Relaxed structures from a DFT study of a Si vacancy near the interface of SiO2 on 4H-SiC(11-20)

They can include metastable forms and reference structures, such as a clean host or a free molecule. Learned potentials proposed many of the starting structures, and made any amorphous part.

A periodic cell (C80H4O57Si105, charge +1, net moment 1 μB), relaxed in r2SCAN:
246
Lattice="10.6618 0 0 0 10.0772 0 0.455 0.5969 26.1351" pbc="T T T"
C 8.06 2.201 0.487
Si 2.743 0.218 0.574
C 2.755 2.137 0.583
Si 7.901 0.345 0.711
Si 4.504 5.203 0.736
C 4.652 7.11 0.688
C 6.18 7.281 0.75
C 9.955 7.274 0.679
C 0.966 9.592 0.7
Si 0.954 2.709 0.766
Si 6.249 2.732 0.766
C 0.85 4.605 0.756
C 6.237 4.571 0.837
Si 9.826 5.399 0.775
Si 1.113 7.745 0.819
O 6.329 10.021 0.928
C 7.051 7.137 2.042
Si 8.952 2.783 2.136
Si 8.893 7.813 2.145
C 8.899 9.707 2.115
Si 0.042 0.225 2.201
C 0.045 2.108 2.244
Si 3.611 2.727 2.197
C 3.586 4.604 2.237
Si 3.682 7.763 2.232
C 3.622 9.669 2.157
Si 5.375 0.267 2.254
C 5.371 2.12 2.288
C 8.943 4.669 2.256
Si 1.826 5.231 2.269
Si 7.15 5.238 2.301
C 1.912 7.108 2.308
Si 2.723 0.209 3.732
Si 8.041 0.237 3.73
C 2.713 2.1 3.734
C 8.055 2.13 3.7
C 9.795 7.166 3.707
Si 6.271 7.771 3.708
C 0.94 9.654 3.731
C 6.271 9.659 3.741
Si 0.936 2.729 3.787
Si 6.271 2.74 3.797
C 0.934 4.617 3.794
C 6.266 4.619 3.815
Si 4.491 5.242 3.783
Si 9.824 5.26 3.79
C 4.516 7.14 3.767
Si 0.943 7.767 3.775
C 7.174 7.143 5.249
Si 5.389 0.201 5.301
Si 10.724 0.207 5.294
C 5.39 2.095 5.316
C 10.718 2.098 5.31
Si 3.61 2.718 5.294
Si 8.945 2.73 5.284
C 3.608 4.609 5.309
C 8.943 4.618 5.312
Si 1.833 5.242 5.326
Si 7.168 5.249 5.328
C 1.828 7.138 5.305
Si 3.611 7.762 5.298
Si 8.943 7.772 5.278
C 3.609 9.65 5.275
C 8.943 9.662 5.257
Si 2.727 0.197 6.831
Si 8.06 0.202 6.822
C 2.726 2.09 6.828
C 8.059 2.095 6.821
Si 9.84 5.239 6.848
C 4.509 7.129 6.819
C 9.838 7.136 6.814
Si 0.953 7.757 6.846
Si 6.286 7.755 6.815
C 0.949 9.645 6.829
C 6.285 9.642 6.824
Si 0.95 2.716 6.857
Si 6.282 2.717 6.855
C 0.953 4.605 6.856
C 6.285 4.607 6.854
Si 4.508 5.234 6.85
C 7.184 7.124 8.348
Si 10.729 0.193 8.382
C 5.398 2.083 8.387
C 10.727 2.087 8.394
Si 3.62 2.705 8.375
Si 8.953 2.711 8.377
C 3.627 4.594 8.385
C 8.959 4.599 8.377
Si 1.852 5.228 8.396
Si 7.183 5.229 8.388
C 1.853 7.124 8.371
Si 3.63 7.745 8.366
Si 8.959 7.75 8.366
C 3.622 9.633 8.362
C 8.952 9.639 8.356
Si 5.399 10.265 8.376
C 2.732 2.071 9.901
C 8.065 2.078 9.912
Si 0.959 2.702 9.945
Si 6.289 2.699 9.934
C 0.973 4.59 9.934
C 6.304 4.588 9.926
Si 4.528 5.216 9.928
Si 9.86 5.222 9.914
C 4.533 7.109 9.884
C 9.864 7.117 9.896
Si 0.974 7.742 9.916
Si 6.308 7.739 9.898
C 0.956 9.634 9.918
C 6.29 9.628 9.907
Si 2.735 10.255 9.912
Si 8.068 10.259 9.908
Si 3.619 2.684 11.438
C 8.985 4.584 11.447
C 1.877 7.108 11.44
C 7.229 7.107 11.42
Si 3.653 7.716 11.422
Si 9 7.739 11.445
C 3.627 9.607 11.445
C 8.958 9.626 11.44
C 5.395 2.069 11.474
C 10.726 2.085 11.504
Si 8.955 2.696 11.454
C 3.647 4.566 11.469
Si 1.88 5.214 11.476
Si 7.206 5.211 11.459
Si 5.393 10.254 11.452
Si 10.733 10.263 11.471
C 2.695 2.035 12.92
C 4.606 7.03 12.89
Si 6.34 7.733 12.939
C 8.039 2.043 12.981
Si 6.286 2.682 13.032
C 6.333 4.564 13.017
Si 4.554 5.153 13.024
Si 9.907 5.229 12.966
C 9.908 7.112 12.989
Si 1.029 7.74 12.998
C 0.955 9.616 13.005
C 6.263 9.622 12.978
Si 2.722 10.23 12.986
Si 8.041 10.223 12.98
Si 0.976 2.721 13.059
C 1.04 4.618 13.05
Si 8.932 2.72 14.427
Si 3.823 7.67 14.392
Si 3.529 2.58 14.452
C 8.996 4.6 14.472
Si 7.245 5.287 14.493
C 7.221 7.146 14.482
C 2.038 7.194 14.509
Si 8.979 7.692 14.52
C 3.685 9.512 14.47
C 8.945 9.549 14.463
Si 10.658 10.2 14.519
C 5.321 2.019 14.559
C 10.678 2.022 14.577
C 3.693 4.483 14.642
Si 1.953 5.315 14.61
Si 5.413 10.204 14.575
H 8.448 9.926 15.365
H 2.84 2.049 15.644
O 4.725 7.248 15.733
O 0.916 5.05 15.834
O 9.656 6.911 15.847
O 6.163 9.444 15.835
O 3.019 9.473 15.792
O 8.401 2.325 15.945
O 5.468 2.647 15.876
O 6.407 4.989 15.867
Si 9.969 5.299 15.915
Si 1.761 8.382 15.938
O 0.519 9.426 15.87
O 0.295 2.428 15.98
Si 4.986 4.227 16.045
Si 6.268 7.796 15.958
Si 9.634 2.786 16.921
O 9.553 4.402 17.22
O 1.742 7.52 17.297
O 6.964 7.429 17.391
O 4.49 4.431 17.566
O 9.632 1.991 18.293
Si 1.908 7.707 18.884
Si 7.288 8.006 18.879
O 8.77 8.686 18.929
Si 4.713 4.184 19.14
O 3.489 7.977 19.115
O 6.051 9.011 19.17
O 0.828 8.853 19.281
O 4.114 2.795 19.64
O 6.267 4.156 19.566
O 3.917 10.372 19.606
O 1.581 6.406 19.805
Si 4.574 8.941 19.812
Si 9.468 2.001 19.887
Si 10.022 9.082 19.9
O 3.961 5.339 19.964
O 7.262 6.94 20.102
O 7.972 2.347 20.348
O 9.861 0.529 20.377
Si 3.568 1.561 20.482
O 1.975 1.736 20.588
O 10.423 3.096 20.584
Si 7.059 3.566 20.849
Si 2.621 5.654 20.802
Si 1.16 2.896 21.338
O 9.968 8.227 21.284
O 1.938 4.309 21.37
O 4.723 8.555 21.379
O 7.854 4.821 21.48
Si 7.224 6.302 21.587
O 4.179 1.35 21.978
O 6.134 2.991 22.036
O 3.089 6.58 22.059
O 5.723 6.286 22.21
Si 4.49 7.327 22.402
Si 9.137 8.344 22.637
O 8.096 7.127 22.689
O 8.335 9.762 22.741
O 0.971 2.361 22.863
Si 5.27 2.008 22.96
O 6.246 0.903 23.72
Si 7.84 0.712 23.845
O 8.496 2.163 23.85
O 4.486 7.93 23.907
O 10.08 8.333 23.956
O 4.505 2.843 24.091
O 10.122 4.087 24.067
Si 0.864 3.295 24.161
O 2.259 4.112 24.32
O 7.538 4.605 24.43
Si 8.751 3.509 24.755
Si 3.627 3.693 25.129
O 8.612 10.111 25.345
Si 4.055 8.418 25.377
Si 10.082 9.013 25.401
O 4.305 5.124 25.518
O 3.95 10.068 25.48
O 0.697 2.582 25.608
Si 7.62 5.815 25.556
O 0.576 10.156 25.599
H 5.967 2.831 25.742
O 9.237 5.713 25.703
O 7.256 7.45 25.666
O 2.52 7.877 25.682
H 1.834 5.59 26.016

A periodic cell (C80H4O57Si105), relaxed in r2SCAN:
246
Lattice="10.6618 0 0 0 10.0772 0 0.455 0.5969 26.1351" pbc="T T T"
C 8.146 2.345 0.539
Si 2.751 0.158 0.63
C 2.823 2.073 0.583
Si 4.593 5.218 0.735
Si 1.017 2.623 0.768
Si 6.329 2.65 0.762
C 0.915 4.504 0.778
C 6.322 4.566 0.763
Si 9.893 5.301 0.792
C 10.073 7.137 0.771
C 4.643 7.171 0.783
C 1.004 9.509 0.761
Si 1.167 7.659 0.917
C 6.05 7.922 1.162
Si 0.078 0.174 2.237
C 5.476 1.912 2.233
Si 3.706 2.624 2.18
Si 9.004 2.695 2.157
C 3.684 4.533 2.238
C 7.092 7.187 2.171
Si 8.958 7.774 2.184
C 3.598 9.589 2.226
C 0.111 2.055 2.267
C 8.977 4.628 2.278
Si 1.891 5.138 2.292
Si 7.184 5.245 2.26
Si 3.664 7.698 2.312
Si 5.426 10 2.252
C 1.946 7.009 2.404
C 9.036 9.607 2.367
C 2.78 2.049 3.747
C 8.116 2.072 3.74
Si 2.761 0.16 3.778
Si 8.082 0.184 3.776
Si 6.333 2.641 3.772
Si 0.994 2.669 3.804
C 0.987 4.55 3.823
C 6.317 4.552 3.79
Si 4.546 5.182 3.797
Si 9.871 5.203 3.811
C 4.57 7.084 3.821
C 9.842 7.105 3.779
Si 0.977 7.709 3.835
Si 6.338 7.708 3.831
C 0.991 9.6 3.795
C 6.324 9.579 3.826
Si 0.096 0.156 5.331
Si 5.426 0.157 5.335
C 0.105 2.047 5.337
C 5.438 2.049 5.323
Si 3.659 2.672 5.305
Si 8.993 2.678 5.307
C 3.655 4.561 5.33
C 8.99 4.564 5.34
Si 1.878 5.192 5.349
Si 7.211 5.18 5.335
C 7.221 7.072 5.344
Si 3.654 7.712 5.338
Si 8.982 7.722 5.33
C 3.651 9.601 5.322
C 8.977 9.611 5.335
C 1.872 7.088 5.363
C 2.768 2.053 6.848
Si 2.763 0.159 6.861
Si 8.092 0.164 6.869
C 8.098 2.057 6.855
Si 0.99 2.676 6.877
Si 6.321 2.676 6.867
C 0.992 4.564 6.884
C 6.322 4.562 6.873
Si 4.547 5.194 6.867
Si 9.879 5.199 6.872
C 4.548 7.089 6.866
C 9.88 7.095 6.867
Si 0.992 7.718 6.887
Si 6.324 7.713 6.869
C 0.986 9.606 6.874
C 6.317 9.604 6.871
C 5.431 2.055 8.408
C 10.76 2.058 8.422
Si 3.653 2.678 8.391
Si 8.985 2.683 8.401
C 3.661 4.566 8.405
C 8.993 4.57 8.405
Si 1.886 5.199 8.417
Si 7.217 5.199 8.406
C 1.888 7.095 8.416
C 7.22 7.094 8.401
Si 3.663 7.717 8.398
Si 8.994 7.721 8.403
C 3.653 9.605 8.399
C 8.984 9.61 8.405
Si 5.429 10.237 8.406
Si 10.76 10.242 8.413
C 2.76 2.053 9.921
C 8.093 2.061 9.941
C 6.333 4.571 9.947
Si 4.557 5.199 9.94
Si 9.889 5.204 9.936
C 4.564 7.092 9.919
C 9.895 7.099 9.936
Si 1.004 7.725 9.948
Si 6.338 7.722 9.933
C 6.318 9.612 9.942
Si 2.762 10.238 9.937
Si 8.095 10.242 9.941
Si 0.986 2.684 9.967
Si 6.317 2.682 9.952
C 1.002 4.572 9.958
C 0.985 9.617 9.954
Si 3.679 7.711 11.446
C 5.418 2.065 11.498
C 10.747 2.078 11.532
Si 3.642 2.678 11.452
Si 8.977 2.689 11.478
C 3.671 4.56 11.476
C 9.009 4.577 11.47
Si 1.904 5.207 11.493
Si 7.232 5.205 11.477
C 1.904 7.101 11.475
C 7.256 7.102 11.458
Si 9.026 7.733 11.475
C 3.652 9.601 11.472
C 8.982 9.62 11.476
Si 5.417 10.25 11.475
Si 10.757 10.256 11.498
C 2.71 2.036 12.934
C 4.63 7.036 12.914
C 8.059 2.048 13.01
C 6.356 4.573 13.034
Si 4.575 5.16 13.017
Si 9.928 5.232 12.985
C 9.932 7.115 13.018
Si 1.052 7.744 13.025
Si 6.363 7.741 12.967
C 0.975 9.62 13.034
C 6.284 9.632 13.005
Si 2.741 10.234 13.005
Si 8.062 10.229 13.008
Si 0.993 2.724 13.085
Si 6.306 2.691 13.053
C 1.057 4.621 13.066
Si 3.843 7.684 14.411
Si 3.542 2.599 14.457
Si 8.948 2.734 14.456
C 9.016 4.615 14.492
Si 7.266 5.306 14.51
C 2.06 7.208 14.538
C 7.243 7.167 14.513
Si 9.002 7.706 14.544
C 3.703 9.527 14.487
C 8.967 9.561 14.491
Si 10.678 10.213 14.544
C 5.33 2.047 14.579
C 10.693 2.035 14.614
C 3.702 4.503 14.601
Si 1.971 5.33 14.614
Si 5.426 10.231 14.59
H 8.473 9.934 15.395
H 2.843 2.091 15.653
O 0.939 5.058 15.843
O 4.746 7.276 15.751
O 3.037 9.493 15.808
O 6.179 9.485 15.848
O 5.448 2.703 15.892
O 6.417 5.016 15.874
Si 9.994 5.32 15.93
O 9.683 6.93 15.869
O 0.54 9.445 15.894
O 0.296 2.436 16.024
O 8.407 2.352 15.973
Si 4.968 4.296 15.995
Si 6.282 7.839 15.981
Si 1.78 8.402 15.965
Si 9.633 2.82 16.958
O 9.567 4.439 17.235
O 1.75 7.565 17.335
O 4.338 4.643 17.428
O 6.952 7.541 17.43
O 9.594 2.085 18.358
Si 1.872 7.832 18.92
Si 7.237 8.184 18.902
O 8.722 8.86 18.95
Si 4.607 4.278 18.969
O 4.098 2.787 19.245
O 3.463 8.052 19.164
O 0.788 9.013 19.22
O 5.969 9.167 19.185
O 6.193 4.323 19.277
O 3.73 10.43 19.697
Si 9.314 2.113 19.944
O 3.81 5.287 19.922
O 1.518 6.561 19.864
Si 4.508 9.057 19.877
Si 9.998 9.231 19.912
O 7.213 7.112 20.096
Si 3.348 1.785 20.235
O 1.764 2.069 20.202
O 7.767 2.437 20.271
O 9.767 0.659 20.432
Si 6.906 3.757 20.619
O 10.191 3.214 20.731
Si 2.543 5.729 20.815
Si 1.027 3.018 21.285
O 7.818 4.909 21.259
O 10.07 8.367 21.272
O 1.748 4.458 21.401
O 4.678 8.657 21.436
Si 7.281 6.4 21.542
O 5.755 3.492 21.712
O 3.75 1.902 21.796
O 3.142 6.594 22.049
O 5.81 6.437 22.232
Si 4.51 7.386 22.428
Si 5.055 2.361 22.606
O 8.334 7.046 22.564
Si 9.24 8.369 22.645
O 6.094 1.137 22.676
O 8.276 9.673 22.728
O 1.067 2.307 22.752
Si 7.299 0.571 23.567
O 10.242 8.302 23.919
O 10.061 3.711 24.026
O 4.433 7.899 23.956
O 8.184 1.812 24.113
O 4.612 2.911 24.053
Si 0.901 3.116 24.141
O 2.267 4.01 24.317
O 7.616 4.403 24.388
O 6.524 9.75 24.686
Si 8.704 3.198 24.774
O 7.346 7.205 25.015
Si 3.669 3.675 25.124
Si 7.746 5.678 25.408
Si 4.039 8.399 25.433
Si 10.221 8.83 25.453
O 3.913 10.04 25.507
O 0.8 2.445 25.614
O 4.31 5.125 25.55
O 0.696 10.006 25.624
H 6.07 2.734 25.722
O 9.353 5.65 25.665
Si 7.279 8.715 25.67
O 8.739 9.414 25.725
O 2.549 7.786 25.765
H 1.887 5.51 26.041

A periodic cell (C80H4O57Si105, charge -3, net moment 1 μB), relaxed in r2SCAN:
246
Lattice="10.6618 0 0 0 10.0772 0 0.455 0.5969 26.1351" pbc="T T T"
C 8.131 2.316 0.495
C 2.814 2.08 0.597
Si 2.737 0.164 0.656
Si 4.587 5.236 0.747
Si 0.996 2.611 0.796
Si 6.389 2.674 0.752
C 0.89 4.499 0.786
C 6.289 4.598 0.778
Si 9.861 5.316 0.809
C 10.072 7.149 0.799
C 4.628 7.186 0.792
C 1 9.512 0.784
Si 1.155 7.666 0.939
C 6.051 7.943 1.177
Si 8.956 2.68 2.071
C 5.482 1.924 2.226
Si 3.72 2.627 2.186
C 3.67 4.538 2.244
C 7.095 7.189 2.188
Si 8.969 7.82 2.237
C 3.609 9.596 2.236
Si 5.454 10.007 2.244
Si 10.668 0.14 2.257
C 0.086 2.039 2.272
C 8.966 4.627 2.29
Si 1.876 5.134 2.299
Si 7.181 5.257 2.259
Si 3.659 7.709 2.324
C 9.001 9.594 2.331
C 1.944 7.008 2.417
Si 8.118 0.151 3.732
C 8.112 2.057 3.727
Si 2.758 0.154 3.783
C 2.775 2.047 3.751
Si 6.341 2.628 3.761
Si 0.977 2.655 3.792
C 0.979 4.537 3.831
C 6.312 4.549 3.795
Si 4.546 5.179 3.796
Si 9.86 5.198 3.809
C 4.567 7.081 3.83
C 9.851 7.077 3.807
Si 0.968 7.71 3.848
Si 6.339 7.711 3.829
C 1.002 9.597 3.802
C 6.326 9.575 3.834
Si 10.752 0.141 5.327
Si 5.435 0.15 5.331
C 0.099 2.036 5.342
C 5.435 2.044 5.328
Si 3.658 2.665 5.3
Si 8.981 2.661 5.285
C 8.984 4.548 5.348
C 3.651 4.555 5.336
Si 1.874 5.184 5.346
Si 7.21 5.174 5.33
Si 3.654 7.71 5.341
Si 8.988 7.723 5.333
C 3.658 9.598 5.331
C 1.876 7.079 5.374
C 7.222 7.066 5.352
C 8.973 9.608 5.354
C 2.763 2.046 6.855
C 8.094 2.047 6.859
Si 0.983 2.667 6.87
Si 6.319 2.667 6.861
C 0.99 4.555 6.889
C 6.32 4.555 6.879
Si 4.546 5.188 6.864
Si 9.875 5.19 6.866
C 4.551 7.083 6.874
C 9.881 7.085 6.881
Si 0.992 7.711 6.888
Si 6.33 7.71 6.866
C 0.989 9.599 6.884
C 6.322 9.598 6.879
Si 2.766 10.228 6.86
Si 8.1 10.226 6.866
C 5.426 2.047 8.413
C 10.757 2.051 8.428
Si 3.65 2.669 8.39
Si 8.98 2.675 8.394
C 3.659 4.559 8.409
C 8.992 4.562 8.41
Si 1.885 5.192 8.412
Si 7.219 5.194 8.403
C 1.889 7.086 8.422
C 7.221 7.087 8.407
Si 3.663 7.714 8.399
Si 8.994 7.718 8.404
C 3.657 9.6 8.403
C 8.984 9.604 8.419
Si 5.431 10.231 8.402
Si 10.758 10.234 8.415
C 2.756 2.043 9.929
C 8.088 2.054 9.947
Si 6.312 2.677 9.947
C 6.337 4.563 9.948
Si 4.56 5.191 9.935
Si 9.887 5.199 9.932
C 4.569 7.084 9.922
C 9.899 7.092 9.945
Si 1.011 7.72 9.947
Si 6.342 7.718 9.93
Si 2.765 10.22 9.935
Si 8.099 10.234 9.942
Si 0.983 2.677 9.965
C 1.001 4.564 9.963
C 0.988 9.61 9.958
C 6.317 9.608 9.952
Si 3.643 2.673 11.449
Si 3.679 7.709 11.437
C 5.415 2.063 11.502
C 10.744 2.073 11.539
Si 8.974 2.682 11.476
C 3.672 4.555 11.477
C 9.01 4.57 11.475
Si 1.907 5.202 11.489
Si 7.233 5.202 11.468
C 1.906 7.093 11.481
C 7.258 7.093 11.457
Si 9.022 7.734 11.475
C 3.652 9.593 11.48
C 8.987 9.616 11.479
Si 5.414 10.248 11.489
Si 10.755 10.252 11.488
C 2.708 2.031 12.939
C 4.638 7.035 12.914
C 8.052 2.037 13.015
C 6.356 4.565 13.033
Si 4.577 5.159 13.008
Si 9.929 5.226 12.979
C 9.936 7.108 13.022
Si 1.055 7.741 13.02
Si 6.382 7.739 12.962
C 0.981 9.617 13.033
C 6.295 9.621 13.011
Si 2.757 10.23 13.01
Si 8.068 10.208 13.007
Si 0.991 2.719 13.082
Si 6.297 2.681 13.054
C 1.061 4.616 13.069
Si 8.943 2.726 14.448
Si 3.849 7.682 14.405
Si 3.544 2.594 14.453
C 9.018 4.608 14.492
Si 7.266 5.299 14.502
C 2.065 7.203 14.54
C 7.248 7.156 14.52
Si 9.002 7.703 14.535
C 3.707 9.524 14.499
C 8.975 9.557 14.501
Si 10.684 10.207 14.535
C 5.325 2.035 14.577
C 10.688 2.027 14.615
C 3.703 4.499 14.602
Si 1.974 5.325 14.604
Si 5.424 10.231 14.577
H 8.486 9.933 15.405
H 2.84 2.101 15.654
O 0.943 5.054 15.841
O 4.752 7.267 15.751
O 3.052 9.467 15.84
O 6.182 9.48 15.847
O 5.434 2.698 15.91
O 6.42 5.005 15.873
Si 9.997 5.316 15.917
O 9.687 6.925 15.871
O 0.551 9.447 15.894
O 0.294 2.426 16.033
O 8.404 2.354 15.977
Si 4.967 4.291 15.988
Si 6.286 7.838 15.973
Si 1.783 8.393 15.962
Si 9.63 2.822 16.954
O 9.574 4.442 17.234
O 1.726 7.561 17.341
O 4.34 4.654 17.425
O 6.945 7.539 17.438
O 9.581 2.096 18.361
Si 1.851 7.843 18.92
Si 7.221 8.177 18.91
Si 4.594 4.292 18.967
O 8.704 8.86 18.971
O 3.438 8.085 19.161
O 0.763 9.017 19.227
O 5.955 9.165 19.189
O 4.033 2.823 19.252
O 6.177 4.302 19.282
O 3.745 10.459 19.695
Si 9.307 2.128 19.948
O 3.819 5.331 19.909
O 1.512 6.571 19.869
Si 4.494 9.07 19.885
Si 9.979 9.237 19.936
O 7.19 7.106 20.103
O 1.735 2.046 20.225
Si 3.326 1.798 20.253
O 7.76 2.445 20.272
O 9.755 0.672 20.431
Si 6.887 3.753 20.637
O 10.187 3.233 20.721
Si 2.546 5.739 20.815
Si 1.014 3.02 21.306
O 7.795 4.915 21.258
O 10.062 8.388 21.295
O 1.762 4.452 21.366
O 4.651 8.66 21.437
Si 7.27 6.407 21.564
O 5.732 3.477 21.712
O 3.728 1.912 21.804
O 3.134 6.601 22.051
O 5.794 6.455 22.237
Si 4.495 7.402 22.455
Si 5.039 2.351 22.633
O 8.341 7.053 22.555
O 6.051 1.107 22.669
Si 9.234 8.386 22.684
O 8.246 9.672 22.728
O 1.044 2.332 22.767
Si 7.286 0.596 23.585
O 10.264 8.31 23.923
O 8.144 1.884 24.002
O 4.402 7.926 23.963
O 4.582 2.924 24.052
O 10.043 3.723 24.064
Si 0.875 3.138 24.177
O 2.259 4.02 24.313
O 7.611 4.446 24.369
O 6.501 9.774 24.697
Si 8.67 3.203 24.854
O 7.282 7.215 24.996
Si 3.653 3.685 25.155
Si 7.722 5.689 25.426
Si 4.023 8.414 25.465
Si 10.218 8.831 25.484
O 3.89 10.053 25.512
O 0.825 2.429 25.619
O 4.287 5.143 25.555
O 8.723 9.404 25.632
O 0.702 9.999 25.631
H 6.026 2.816 25.749
O 9.331 5.762 25.656
Si 7.263 8.719 25.675
O 2.539 7.787 25.776
H 1.866 5.504 26.052

A periodic cell (C80H4O57Si105, charge -3, net moment 1 μB), relaxed in r2SCAN:
246
Lattice="10.6618 0 0 0 10.0772 0 0.455 0.5969 26.1351" pbc="T T T"
C 8.051 2.043 0.473
Si 7.695 10.046 0.513
Si 2.84 0.168 0.613
C 2.853 2.099 0.58
Si 4.602 5.303 0.636
C 4.416 7.075 0.63
Si 6.359 2.81 0.695
C 6.391 4.746 0.655
Si 1.056 2.678 0.782
C 0.971 4.567 0.784
Si 9.942 5.383 0.78
C 10.07 7.238 0.808
C 1.1 9.55 0.763
Si 1.19 7.698 0.901
C 6.623 8.729 1.408
Si 8.984 2.741 2.062
Si 0.101 0.227 2.201
C 5.526 2.015 2.21
Si 3.757 2.684 2.157
C 3.746 4.573 2.213
C 8.992 4.705 2.246
Si 7.217 5.456 2.152
C 7.248 7.487 2.232
Si 3.769 7.726 2.18
C 3.693 9.641 2.211
C 9.027 9.73 2.243
C 0.123 2.121 2.26
Si 1.964 5.206 2.268
Si 9.084 7.892 2.264
Si 5.518 10.071 2.299
C 2.001 7.071 2.399
Si 2.815 0.207 3.737
C 2.814 2.103 3.733
C 8.152 2.14 3.717
Si 6.381 2.741 3.721
C 6.378 4.673 3.738
Si 4.602 5.261 3.741
Si 8.152 0.239 3.75
Si 1.025 2.73 3.772
C 1.029 4.609 3.809
Si 9.908 5.265 3.772
C 4.628 7.159 3.785
C 9.924 7.159 3.819
Si 1.043 7.767 3.817
Si 6.389 7.828 3.84
C 1.041 9.662 3.773
C 6.372 9.693 3.924
Si 0.146 0.214 5.299
C 0.141 2.108 5.328
C 5.475 2.147 5.314
Si 3.695 2.745 5.269
Si 9.027 2.744 5.266
C 3.697 4.633 5.307
C 9.029 4.629 5.327
Si 1.921 5.259 5.315
Si 7.254 5.264 5.293
Si 3.711 7.78 5.293
Si 9.036 7.788 5.323
C 3.697 9.672 5.321
C 9.031 9.678 5.334
Si 5.468 0.252 5.358
C 1.933 7.153 5.364
C 7.27 7.15 5.364
Si 2.802 0.22 6.836
Si 8.136 0.225 6.846
C 2.804 2.117 6.838
C 8.134 2.121 6.841
Si 1.025 2.738 6.848
Si 6.357 2.75 6.84
Si 4.585 5.261 6.833
Si 9.916 5.261 6.846
C 1.03 4.626 6.873
C 6.362 4.633 6.857
C 4.591 7.155 6.857
C 9.925 7.156 6.879
Si 1.038 7.779 6.867
Si 6.366 7.784 6.861
C 1.029 9.667 6.87
C 6.358 9.676 6.9
Si 5.466 0.222 8.404
Si 10.796 0.221 8.391
C 5.464 2.118 8.402
C 10.793 2.116 8.412
Si 3.685 2.737 8.367
Si 9.016 2.74 8.375
C 3.696 4.626 8.393
C 9.026 4.628 8.398
Si 1.92 5.257 8.394
Si 7.25 5.262 8.383
C 1.925 7.153 8.417
C 7.256 7.155 8.409
Si 3.701 7.776 8.376
Si 9.031 7.78 8.393
C 3.689 9.666 8.399
C 9.02 9.669 8.406
C 2.789 2.107 9.912
C 8.121 2.115 9.934
Si 1.014 2.737 9.947
Si 6.345 2.737 9.934
C 6.362 4.626 9.94
Si 4.585 5.252 9.921
Si 9.917 5.257 9.921
C 4.593 7.147 9.917
C 9.925 7.152 9.94
Si 1.035 7.777 9.937
Si 6.369 7.777 9.924
C 1.014 9.67 9.95
Si 2.792 10.29 9.922
Si 8.126 10.295 9.927
C 1.031 4.625 9.951
C 6.348 9.667 9.952
Si 3.666 2.726 11.436
Si 3.704 7.759 11.437
C 5.443 2.114 11.491
C 10.771 2.126 11.523
Si 9.001 2.737 11.466
C 3.695 4.609 11.469
C 9.034 4.625 11.466
Si 1.927 5.256 11.48
Si 7.256 5.254 11.466
C 7.28 7.15 11.459
C 1.929 7.15 11.478
Si 9.051 7.781 11.468
C 3.677 9.65 11.475
C 9.006 9.668 11.475
Si 5.443 10.298 11.47
Si 10.782 10.303 11.482
C 2.73 2.078 12.922
C 4.645 7.081 12.916
C 8.082 2.092 13.009
Si 6.328 2.732 13.041
C 6.374 4.615 13.029
Si 4.593 5.203 13.01
Si 9.943 5.275 12.98
C 9.952 7.157 13.019
Si 1.072 7.786 13.026
Si 6.381 7.781 12.961
C 0.994 9.663 13.027
C 6.302 9.672 13.005
Si 2.759 10.275 13.002
Si 8.082 10.271 13.002
Si 1.012 2.768 13.069
C 1.076 4.666 13.06
Si 3.563 2.635 14.441
Si 3.85 7.723 14.414
Si 8.969 2.774 14.459
C 9.026 4.654 14.492
Si 7.271 5.342 14.512
C 7.257 7.201 14.505
Si 9.016 7.742 14.54
C 3.709 9.564 14.5
C 8.984 9.599 14.486
Si 10.696 10.258 14.528
C 5.35 2.078 14.564
C 10.715 2.08 14.601
C 3.718 4.537 14.596
Si 1.985 5.367 14.609
C 2.069 7.247 14.553
Si 5.44 10.262 14.587
H 8.494 9.974 15.392
H 2.871 2.121 15.638
O 4.757 7.308 15.747
O 0.952 5.091 15.835
O 3.056 9.51 15.833
O 6.192 9.514 15.842
O 5.47 2.724 15.88
O 6.408 5.046 15.873
Si 10.007 5.35 15.93
O 9.698 6.961 15.862
O 0.561 9.508 15.88
O 8.446 2.38 15.98
O 0.33 2.471 16.011
Si 4.967 4.309 16.008
Si 6.298 7.866 15.974
Si 1.776 8.438 15.999
Si 9.676 2.836 16.975
O 9.592 4.461 17.23
O 4.279 4.571 17.429
O 6.993 7.516 17.381
O 1.623 7.63 17.37
O 9.685 2.092 18.359
Si 4.49 4.101 18.968
Si 1.703 7.649 18.997
Si 7.089 7.954 18.961
O 5.835 8.981 19.131
O 3.749 2.712 19.234
O 6.068 3.909 19.182
O 3.287 7.915 19.23
O 8.559 8.529 19.286
O 0.564 8.648 19.526
O 3.7 10.318 19.59
O 1.467 6.218 19.726
Si 9.319 1.96 19.94
O 6.759 6.712 19.914
Si 4.391 8.907 19.863
O 3.859 5.184 19.96
O 7.747 2.201 20.151
Si 3.221 1.592 20.263
O 1.623 1.764 20.315
Si 9.803 8.975 20.299
O 9.714 0.5 20.363
Si 6.8 3.429 20.554
O 10.137 3.048 20.809
Si 2.507 5.537 20.785
O 7.602 4.655 21.171
O 1.789 4.213 21.344
Si 0.971 2.814 21.366
Si 7.018 6.139 21.426
O 4.593 8.522 21.405
O 5.685 3.057 21.625
O 3.679 1.601 21.805
O 9.782 8.455 21.77
O 2.977 6.51 21.987
O 5.59 6.214 22.204
O 8.162 6.865 22.192
Si 4.37 7.264 22.417
Si 4.952 2.084 22.679
O 1.069 2.197 22.855
O 5.897 0.867 23.053
Si 8.768 8.037 23.175
O 7.866 9.408 23.215
O 8.235 1.946 23.714
Si 7.26 0.638 23.928
O 4.313 7.859 23.891
O 4.495 2.888 23.979
O 10.091 3.72 24.015
O 10.16 8.116 24.09
Si 0.895 3.1 24.195
O 2.242 4.016 24.331
O 7.668 4.429 24.351
O 7.826 7.217 24.541
Si 8.688 3.176 24.687
Si 3.668 3.675 25.117
Si 7.892 5.795 25.252
Si 3.95 8.349 25.4
O 6.856 0.706 25.491
O 4.34 5.099 25.486
Si 10.328 8.932 25.45
O 3.905 10.019 25.46
O 9.142 9.996 25.538
O 2.39 7.818 25.649
O 0.952 9.991 25.556
O 0.79 2.47 25.676
H 5.949 3.034 25.715
O 9.466 5.558 25.674
H 1.942 5.566 26.043
